Relaxed surfaces of Ru4Pt2Ga7 (I4/mmm)

Miller indices refer to the conventional cell with roughly a = 3.1 Å, c = 38.4 Å. A slab's termination, or an adsorbate's site, needn't be the most stable one. Unless it was free, the lattice is the bulk crystal's, which may come from another functional.

A (001) slab (7 Ga, 2 Pt and 4 Ru atoms), relaxed in r2SCAN:
13
Lattice="3.0882 0 0 0 3.0882 0 0 0 31.9104" pbc="T T F"
Ga 0 0 7.268
Ru 1.544 1.544 8.528
Ga 0 0 10.006
Pt 1.544 1.544 11.521
Ga 0 0 13.135
Ru 1.544 1.544 14.472
Ga 0 0 15.955
Ru 1.544 1.544 17.438
Ga 0 0 18.775
Pt 1.544 1.544 20.389
Ga 0 0 21.905
Ru 1.544 1.544 23.383
Ga 0 0 24.643

A (110) slab (35 Ga, 10 Pt and 20 Ru atoms), relaxed in r2SCAN:
65
Lattice="4.3673 0 0 -2.1837 18.9977 0 0 0 23.1547" pbc="T T F"
Ga 0 8.752 6.987
Ga 2.184 10.245 6.987
Ga 0 5.888 7.1
Ga 2.184 13.11 7.1
Ga 0 0 7.248
Ga 0 2.885 7.171
Ru 2.184 7.35 7.245
Ru 0 11.648 7.245
Ga 2.184 16.113 7.171
Ru 2.184 1.463 7.353
Pt 2.184 4.42 7.411
Pt 0 14.578 7.411
Ru 0 17.534 7.353
Ga 2.184 8.777 9.3
Ga 0 10.221 9.3
Ga 2.184 0 9.434
Ga 2.184 2.853 9.422
Ga 2.184 6.03 9.388
Ru 0 7.487 9.378
Ru 2.184 11.511 9.378
Ga 0 12.967 9.388
Ga 0 16.144 9.422
Ru 0 1.497 9.454
Ru 2.184 17.501 9.454
Pt 0 4.485 9.554
Pt 2.184 14.512 9.554
Ga 0 0 11.577
Ru 2.184 1.491 11.577
Ga 0 2.828 11.577
Pt 2.184 4.477 11.577
Ga 0 6.095 11.577
Ru 2.184 7.473 11.577
Ga 0 8.796 11.577
Ga 2.184 10.202 11.577
Ru 0 11.525 11.577
Ga 2.184 12.903 11.577
Pt 0 14.521 11.577
Ga 2.184 16.169 11.577
Ru 0 17.506 11.577
Pt 0 4.485 13.601
Pt 2.184 14.512 13.601
Ga 2.184 0 13.721
Ru 0 1.497 13.7
Ga 2.184 2.853 13.733
Ga 0 16.144 13.733
Ru 2.184 17.501 13.7
Ga 2.184 6.03 13.767
Ru 0 7.487 13.777
Ru 2.184 11.511 13.777
Ga 0 12.967 13.767
Ga 2.184 8.777 13.854
Ga 0 10.221 13.854
Pt 2.184 4.42 15.744
Pt 0 14.578 15.744
Ru 2.184 1.463 15.801
Ru 0 17.534 15.801
Ga 0 0 15.907
Ru 2.184 7.35 15.91
Ru 0 11.648 15.91
Ga 0 2.885 15.984
Ga 2.184 16.113 15.984
Ga 0 5.888 16.055
Ga 2.184 13.11 16.055
Ga 0 8.752 16.167
Ga 2.184 10.245 16.167

A (112) slab (35 Ga, 10 Pt and 20 Ru atoms), relaxed in r2SCAN:
65
Lattice="4.3673 0 0 0 19.1228 0 0 0 25.0948" pbc="T T F"
Ga 0 10.557 6.858
Ga 0 13.117 7.349
Ru 2.184 11.578 7.357
Ga 0 15.923 7.804
Pt 2.184 14.359 7.891
Ru 2.184 17.262 8.191
Ga 0 18.708 8.245
Ru 2.184 1.002 8.554
Ga 0 2.414 8.553
Ga 0 5.33 8.82
Ga 2.184 9.536 8.876
Pt 2.184 3.902 8.994
Ru 2.184 6.765 9.136
Ga 0 8.065 9.057
Ru 0 10.896 9.431
Ga 2.184 12.358 9.671
Pt 0 13.923 9.964
Ga 2.184 15.591 10.068
Ru 0 16.919 10.255
Ga 2.184 18.41 10.433
Ru 0 0.753 10.636
Ga 2.184 2.106 10.788
Pt 0 3.694 11.14
Ga 2.184 5.257 11.175
Ru 0 6.669 11.306
Ga 2.184 7.991 11.317
Ga 0 9.359 11.45
Ru 2.184 10.66 11.598
Ga 0 12.046 11.746
Pt 2.184 13.684 11.958
Ga 0 15.322 12.18
Ru 2.184 16.652 12.361
Ga 0 18.125 12.547
Ru 2.184 0.476 12.734
Ga 0 1.806 12.915
Pt 2.184 3.444 13.137
Ga 0 5.082 13.349
Ru 2.184 6.468 13.497
Ga 0 7.769 13.645
Ga 2.184 9.136 13.778
Ru 0 10.459 13.788
Ga 2.184 11.871 13.92
Pt 0 13.434 13.955
Ga 2.184 15.022 14.307
Ru 0 16.375 14.459
Ga 2.184 17.841 14.662
Ru 0 0.209 14.839
Ga 2.184 1.537 15.027
Pt 0 3.205 15.13
Ga 2.184 4.77 15.424
Ru 0 6.231 15.664
Ga 0 9.063 16.037
Ru 2.184 10.363 15.959
Pt 2.184 13.226 16.1
Ga 2.184 7.592 16.219
Ga 0 11.798 16.275
Ga 0 14.714 16.542
Ru 2.184 16.126 16.541
Ga 0 17.543 16.85
Ru 2.184 18.989 16.904
Pt 2.184 2.769 17.204
Ga 0 1.205 17.291
Ga 0 4.011 17.745
Ru 2.184 5.55 17.738
Ga 0 6.571 18.237

A (1 0 13) slab (35 Ga, 10 Pt and 20 Ru atoms), relaxed in r2SCAN with the first 13 atoms held:
65
Lattice="3.0882 0 0 -1.5441 27.6377 0 0 0 23.0974" pbc="T T F"
Ga 1.544 2.666 11.479
Ga 1.544 11.22 11.532
Ru 1.544 15.416 11.473
Ga 0 17.525 11.456
Pt 1.544 19.7 11.507
Ru 1.544 23.973 11.529
Ga 0 26.117 11.549
Ru 0 0.624 11.568
Pt 0 4.897 11.591
Ga 1.544 7.072 11.642
Ru 0 9.181 11.624
Ga 0 13.377 11.565
Ga 0 21.932 11.619
Ga 1.544 15.588 7.016
Ga 0 22.058 6.974
Ga 1.544 7.092 7.076
Ga 0 18.061 7.204
Ga 1.544 2.908 7.287
Ga 0 26.342 7.322
Ru 0 0.79 7.415
Ru 0 5.053 7.388
Ga 1.544 11.476 7.356
Ru 1.544 20.049 7.351
Pt 1.544 24.11 7.412
Pt 0 9.244 7.493
Ru 0 13.633 7.459
Ga 1.544 4.87 9.345
Ru 1.544 17.664 9.306
Ga 0 19.789 9.328
Ga 1.544 0.697 9.446
Ga 1.544 13.457 9.41
Ga 0 15.65 9.359
Ru 0 2.83 9.497
Ga 1.544 9.276 9.539
Pt 1.544 21.921 9.511
Ga 0 24.153 9.496
Ru 1.544 26.229 9.461
Pt 0 7.051 9.553
Ru 0 11.435 9.554
Ru 1.544 13.162 13.543
Pt 1.544 17.546 13.544
Ga 1.544 0.444 13.602
Pt 0 2.676 13.586
Ga 0 15.321 13.559
Ru 1.544 21.767 13.6
Ru 1.544 26.006 13.636
Ga 1.544 8.947 13.739
Ga 0 11.14 13.688
Ga 0 23.9 13.651
Ga 1.544 4.808 13.77
Ru 0 6.933 13.791
Ga 0 19.727 13.752
Ru 1.544 10.964 15.639
Pt 1.544 15.353 15.605
Pt 0 0.487 15.686
Ru 0 4.548 15.746
Ga 0 13.121 15.742
Ru 1.544 19.545 15.71
Ru 1.544 23.808 15.683
Ga 0 21.689 15.81
Ga 0 25.893 15.775
Ga 1.544 6.537 15.894
Ga 0 17.505 16.021
Ga 1.544 2.539 16.124
Ga 0 9.009 16.082
